Relaxed structures from a DFT study of one Ca atom on free-standing graphene with a 21.8° tilt boundary of pentagons and heptagons

They can include metastable forms and reference structures, such as a clean host or a free molecule. Learned potentials proposed many of the starting structures, and made any amorphous part.

A slab (C96Ca), relaxed in r2SCAN+rVV10:
97
Lattice="13.051 0 0 0 19.346 0 0 0 14" pbc="T T F"
C 11.607 0.726 6.039
C 11.607 18.623 6.027
C 1.513 0.001 6.082
C 2.9 0.001 6.111
C 9.402 0.001 6.097
C 3.747 1.11 6.147
C 10.248 1.107 6.097
C 0.951 1.396 6.143
C 12.602 1.727 6.107
C 12.602 17.621 6.084
C 0.951 17.951 6.125
C 3.747 18.237 6.129
C 10.248 18.241 6.079
C 8.011 0.001 6.166
C 5.09 0.726 6.169
C 7.467 1.382 6.212
C 6.075 1.713 6.222
C 3.258 2.387 6.207
C 9.771 2.381 6.186
C 1.854 2.537 6.215
C 8.361 2.519 6.235
C 12.128 3.094 6.211
C 10.731 3.416 6.235
C 13.05 15.178 6.242
C 1.387 15.471 6.238
C 4.212 15.927 6.235
C 10.731 15.93 6.195
C 5.604 16.258 6.236
C 12.128 16.252 6.175
C 1.854 16.809 6.183
C 8.361 16.827 6.203
C 3.258 16.96 6.175
C 9.771 16.966 6.153
C 6.075 17.633 6.2
C 7.467 17.964 6.194
C 5.09 18.621 6.158
C 5.604 3.088 6.271
C 4.212 3.419 6.274
C 1.387 3.875 6.277
C 7.906 3.868 6.302
C 6.522 4.163 6.321
C 13.05 4.168 6.283
C 3.74 4.744 6.338
C 10.264 4.74 6.322
C 2.323 4.946 6.339
C 8.842 4.939 6.345
C 11.201 13.538 6.329
C 6.059 13.83 6.338
C 12.585 13.829 6.312
C 2.323 14.4 6.298
C 8.842 14.407 6.301
C 3.74 14.602 6.297
C 10.264 14.606 6.278
C 6.522 15.183 6.281
C 7.906 15.478 6.262
C 6.059 5.517 6.378
C 12.585 5.517 6.353
C 4.677 5.812 6.389
C 11.201 5.809 6.369
C 1.847 6.268 6.406
C 8.371 6.264 6.411
C 0.453 6.594 6.409
C 6.977 6.593 6.423
C 4.218 7.158 6.441
C 10.743 7.156 6.428
C 11.637 8.288 6.448
C 5.112 11.057 6.444
C 11.637 11.059 6.43
C 6.504 11.383 6.44
C 13.03 11.383 6.429
C 2.804 12.046 6.43
C 9.329 12.048 6.422
C 4.218 12.188 6.411
C 10.743 12.191 6.396
C 0.453 12.752 6.373
C 6.977 12.753 6.387
C 1.847 13.078 6.367
C 8.371 13.082 6.371
C 4.677 13.534 6.351
C 2.804 7.301 6.461
C 9.329 7.299 6.455
C 6.504 7.964 6.462
C 13.03 7.963 6.452
C 5.112 8.29 6.462
C 2.318 8.57 6.516
C 8.844 8.569 6.509
C 0.966 8.957 6.498
C 7.491 8.957 6.5
C 3.171 9.674 6.519
C 4.557 9.674 6.483
C 9.697 9.674 6.507
C 11.082 9.673 6.469
C 0.966 10.391 6.487
C 7.491 10.391 6.489
C 2.318 10.777 6.498
C 8.844 10.778 6.491
Ca 12.931 19.333 7.973

A slab (C96Ca), relaxed in r2SCAN+rVV10:
97
Lattice="13.051 0 0 0 19.346 0 0 0 14" pbc="T T F"
C 10.255 1.098 5.873
C 11.626 0.705 5.953
C 9.41 19.343 6.12
C 12.613 1.705 6.237
C 9.772 2.37 6.164
C 11.623 18.636 6.248
C 8.363 2.504 6.346
C 10.265 18.251 6.304
C 8.009 19.338 6.302
C 5.083 0.715 6.416
C 3.738 1.095 6.418
C 0.943 1.369 6.393
C 7.462 1.368 6.35
C 6.068 1.7 6.436
C 12.135 3.07 6.368
C 10.728 3.399 6.357
C 12.617 17.627 6.409
C 0.95 17.946 6.41
C 7.473 17.967 6.44
C 3.741 18.227 6.399
C 5.085 18.61 6.411
C 1.504 19.331 6.376
C 2.886 19.334 6.385
C 3.249 2.368 6.488
C 1.84 2.509 6.488
C 5.599 3.073 6.512
C 4.206 3.4 6.546
C 1.381 3.854 6.549
C 7.907 3.852 6.501
C 13.048 4.148 6.533
C 10.261 4.72 6.538
C 4.211 15.924 6.531
C 5.605 16.255 6.529
C 12.136 16.267 6.528
C 1.845 16.811 6.475
C 8.371 16.828 6.504
C 3.255 16.954 6.461
C 9.779 16.973 6.485
C 6.073 17.63 6.467
C 6.521 4.146 6.561
C 3.736 4.726 6.622
C 2.318 4.927 6.628
C 8.841 4.923 6.564
C 6.059 5.499 6.644
C 12.582 5.499 6.627
C 11.198 5.79 6.637
C 2.321 14.397 6.619
C 3.739 14.598 6.607
C 10.265 14.613 6.648
C 0 15.183 6.594
C 6.525 15.181 6.595
C 1.384 15.469 6.56
C 7.91 15.479 6.591
C 10.734 15.941 6.564
C 4.674 5.795 6.671
C 8.37 6.249 6.672
C 1.844 6.251 6.699
C 0.449 6.577 6.703
C 6.976 6.577 6.693
C 4.215 7.142 6.731
C 10.741 7.139 6.717
C 9.327 7.283 6.738
C 6.503 7.95 6.748
C 2.803 12.039 6.745
C 4.217 12.182 6.723
C 10.742 12.188 6.745
C 0.451 12.75 6.712
C 6.979 12.75 6.714
C 1.847 13.073 6.694
C 8.373 13.079 6.716
C 4.676 13.53 6.664
C 11.201 13.538 6.692
C 6.061 13.827 6.657
C 12.584 13.829 6.669
C 8.846 14.409 6.655
C 2.801 7.285 6.755
C 13.028 7.95 6.755
C 5.109 8.277 6.753
C 11.634 8.274 6.754
C 2.315 8.557 6.81
C 8.843 8.556 6.805
C 0.963 8.943 6.802
C 7.49 8.943 6.795
C 3.168 9.662 6.815
C 4.555 9.662 6.78
C 9.695 9.662 6.82
C 11.08 9.662 6.786
C 0.964 10.382 6.799
C 7.491 10.382 6.8
C 2.316 10.767 6.804
C 8.843 10.769 6.814
C 5.111 11.048 6.751
C 11.636 11.052 6.764
C 6.504 11.375 6.755
C 13.028 11.377 6.759
C 9.328 12.043 6.766
Ca 10.83 0.93 8.127

A slab (C96Ca), relaxed in r2SCAN+rVV10:
97
Lattice="13.051 0 0 0 19.346 0 0 0 14" pbc="T T F"
C 10.256 18.253 5.871
C 11.627 18.644 5.962
C 9.411 0.005 6.135
C 9.773 16.975 6.139
C 12.613 17.639 6.223
C 8.01 0.005 6.316
C 11.623 0.709 6.282
C 10.265 1.093 6.346
C 10.729 15.943 6.319
C 12.135 16.272 6.333
C 8.364 16.838 6.316
C 7.463 17.974 6.334
C 1.505 0.011 6.376
C 2.887 0.009 6.364
C 5.086 0.732 6.416
C 3.741 1.115 6.411
C 1.841 16.83 6.438
C 3.251 16.972 6.426
C 6.068 17.641 6.399
C 0.944 17.972 6.371
C 3.739 18.246 6.366
C 5.084 18.627 6.382
C 0.95 1.395 6.456
C 7.473 1.374 6.485
C 6.074 1.71 6.512
C 12.618 1.714 6.468
C 3.256 2.386 6.521
C 1.846 2.529 6.546
C 8.842 14.416 6.518
C 10.262 14.62 6.494
C 6.522 15.193 6.508
C 13.049 15.192 6.486
C 1.382 15.485 6.493
C 7.908 15.488 6.455
C 4.207 15.939 6.481
C 5.6 16.267 6.456
C 9.779 2.367 6.558
C 8.371 2.511 6.578
C 5.606 3.083 6.608
C 12.136 3.071 6.615
C 4.212 3.414 6.618
C 8.371 13.09 6.637
C 4.675 13.544 6.622
C 11.199 13.55 6.599
C 6.059 13.84 6.596
C 12.583 13.84 6.584
C 2.319 14.411 6.568
C 3.736 14.612 6.56
C 10.734 3.397 6.656
C 1.384 3.869 6.657
C 7.911 3.86 6.685
C 0 4.155 6.694
C 6.525 4.157 6.691
C 3.739 4.74 6.713
C 2.322 4.941 6.727
C 6.504 11.39 6.748
C 2.801 12.054 6.734
C 9.327 12.057 6.725
C 4.216 12.197 6.706
C 10.742 12.202 6.699
C 0.45 12.763 6.67
C 6.977 12.763 6.663
C 1.845 13.088 6.656
C 10.265 4.726 6.753
C 8.847 4.93 6.759
C 6.061 5.511 6.76
C 12.585 5.51 6.774
C 4.677 5.808 6.769
C 11.201 5.801 6.796
C 1.847 6.265 6.802
C 8.373 6.261 6.82
C 0.451 6.589 6.813
C 6.979 6.589 6.813
C 4.217 7.157 6.818
C 10.743 7.152 6.838
C 2.803 7.301 6.845
C 6.504 7.965 6.835
C 13.028 7.963 6.84
C 5.112 8.292 6.824
C 11.636 8.288 6.836
C 4.556 9.679 6.824
C 11.081 9.679 6.832
C 0.963 10.398 6.83
C 7.491 10.399 6.826
C 2.316 10.784 6.829
C 8.844 10.787 6.829
C 5.11 11.064 6.758
C 11.635 11.067 6.761
C 13.028 11.391 6.754
C 9.329 7.298 6.862
C 2.316 8.574 6.886
C 8.843 8.573 6.894
C 0.964 8.96 6.866
C 7.492 8.959 6.867
C 3.169 9.68 6.867
C 9.696 9.68 6.874
Ca 10.809 18.406 8.129

A slab (C96Ca), relaxed in r2SCAN+rVV10:
97
Lattice="13.051 0 0 0 19.346 0 0 0 14" pbc="T T F"
C 11.609 0.723 6.025
C 11.609 18.62 6.036
C 1.515 -0.001 6.087
C 2.901 -0.001 6.115
C 9.404 -0.001 6.093
C 3.749 1.109 6.134
C 10.25 1.105 6.076
C 0.953 1.395 6.13
C 12.604 1.726 6.087
C 12.604 17.619 6.113
C 10.25 18.239 6.093
C 8.013 -0.001 6.168
C 5.091 0.725 6.162
C 7.469 1.382 6.199
C 6.076 1.712 6.206
C 3.259 2.386 6.182
C 9.773 2.38 6.157
C 1.855 2.537 6.191
C 8.363 2.519 6.211
C 5.606 3.088 6.247
C 12.129 3.094 6.183
C 4.213 3.419 6.247
C 10.732 3.416 6.205
C 10.732 15.93 6.249
C 12.129 16.251 6.224
C 1.855 16.808 6.228
C 8.363 16.826 6.245
C 3.259 16.959 6.218
C 9.773 16.965 6.192
C 6.076 17.633 6.23
C 0.953 17.949 6.151
C 7.469 17.963 6.219
C 3.749 18.235 6.15
C 5.091 18.62 6.173
C 1.389 3.875 6.251
C 7.907 3.868 6.278
C 0 4.168 6.258
C 6.523 4.163 6.299
C 3.741 4.744 6.316
C 10.265 4.739 6.298
C 2.325 4.946 6.318
C 8.843 4.939 6.324
C 12.586 5.516 6.337
C 10.265 14.606 6.346
C 0 15.178 6.305
C 6.523 15.183 6.344
C 1.389 15.471 6.298
C 7.907 15.478 6.322
C 4.213 15.927 6.292
C 5.606 16.258 6.287
C 6.061 5.516 6.364
C 4.678 5.811 6.377
C 11.202 5.808 6.356
C 1.849 6.268 6.397
C 8.372 6.264 6.404
C 0.454 6.593 6.405
C 6.979 6.592 6.421
C 4.22 7.157 6.445
C 10.745 7.155 6.432
C 0.454 12.752 6.444
C 1.849 13.078 6.441
C 8.372 13.082 6.445
C 4.678 13.534 6.423
C 11.202 13.538 6.4
C 6.061 13.83 6.409
C 12.586 13.829 6.383
C 2.325 14.4 6.368
C 8.843 14.407 6.371
C 3.741 14.602 6.366
C 2.805 7.3 6.466
C 9.33 7.298 6.462
C 6.505 7.963 6.479
C 13.032 7.962 6.467
C 5.114 8.289 6.483
C 11.639 8.287 6.469
C 2.319 8.569 6.54
C 8.846 8.567 6.535
C 0.967 8.955 6.529
C 7.493 8.955 6.532
C 4.558 9.672 6.523
C 9.698 9.672 6.55
C 11.084 9.672 6.51
C 0.967 10.389 6.539
C 7.493 10.389 6.541
C 8.846 10.777 6.549
C 5.114 11.056 6.502
C 11.639 11.058 6.488
C 6.505 11.382 6.502
C 13.032 11.383 6.491
C 2.805 12.045 6.5
C 9.33 12.047 6.493
C 4.22 12.188 6.48
C 10.745 12.19 6.465
C 6.979 12.753 6.458
C 3.173 9.672 6.56
C 2.319 10.775 6.555
Ca 12.925 0.016 7.975

A slab (C96), relaxed in r2SCAN+rVV10:
96
Lattice="13.051 0 0 0 19.346 0 0 0 14" pbc="T T F"
C 4.675 5.807 6.95
C 11.201 5.807 6.949
C 1.845 6.263 6.941
C 8.37 6.263 6.941
C 0.451 6.59 6.942
C 6.977 6.59 6.942
C 4.216 7.155 6.94
C 10.742 7.155 6.939
C 2.802 7.298 6.933
C 9.327 7.298 6.932
C 6.502 7.963 6.94
C 13.028 7.963 6.939
C 5.109 8.289 6.943
C 11.635 8.289 6.943
C 2.317 8.569 6.928
C 8.842 8.569 6.928
C 0.963 8.956 6.936
C 7.488 8.956 6.936
C 3.168 9.674 6.939
C 9.694 9.674 6.939
C 11.08 9.673 6.95
C 1.502 0.001 7.047
C 8.027 0.001 7.045
C 5.094 0.719 7.046
C 11.619 0.718 7.039
C 3.74 1.105 7.044
C 10.266 1.105 7.037
C 0.948 1.385 7.022
C 7.473 1.385 7.022
C 6.08 1.711 7.02
C 12.605 1.711 7.016
C 3.255 2.375 7.011
C 9.78 2.375 7.007
C 1.841 2.518 7.003
C 8.366 2.518 7.001
C 5.606 3.084 6.993
C 12.131 3.084 6.99
C 4.212 3.411 6.987
C 10.737 3.411 6.984
C 1.381 3.866 6.976
C 7.907 3.866 6.976
C 6.523 4.159 6.972
C 13.049 4.159 6.971
C 3.74 4.736 6.962
C 10.265 4.736 6.961
C 2.317 4.938 6.958
C 8.843 4.938 6.958
C 6.059 5.514 6.953
C 12.584 5.514 6.952
C 4.555 9.673 6.95
C 0.963 10.391 6.954
C 7.488 10.391 6.954
C 2.317 10.778 6.956
C 8.842 10.778 6.956
C 5.109 11.058 6.974
C 11.635 11.058 6.974
C 6.502 11.384 6.978
C 13.028 11.384 6.978
C 2.802 12.048 6.987
C 9.327 12.048 6.987
C 4.216 12.191 6.994
C 10.742 12.191 6.994
C 0.451 12.757 7.004
C 6.977 12.757 7.004
C 1.845 13.084 7.01
C 8.37 13.084 7.01
C 4.675 13.539 7.02
C 11.201 13.539 7.019
C 6.059 13.832 7.024
C 12.584 13.832 7.024
C 2.317 14.409 7.034
C 8.843 14.409 7.034
C 3.74 14.611 7.037
C 10.265 14.611 7.037
C 6.523 15.187 7.043
C 13.049 15.187 7.042
C 1.381 15.48 7.046
C 7.907 15.48 7.046
C 2.889 0.001 7.061
C 9.414 0.001 7.054
C 4.212 15.936 7.055
C 10.737 15.936 7.053
C 5.606 16.263 7.055
C 12.131 16.263 7.052
C 1.841 16.828 7.057
C 8.366 16.828 7.055
C 3.255 16.971 7.065
C 9.78 16.971 7.061
C 6.08 17.636 7.058
C 12.605 17.636 7.055
C 0.948 17.962 7.053
C 7.473 17.962 7.053
C 3.74 18.242 7.072
C 10.266 18.242 7.065
C 5.094 18.629 7.064
C 11.619 18.629 7.057
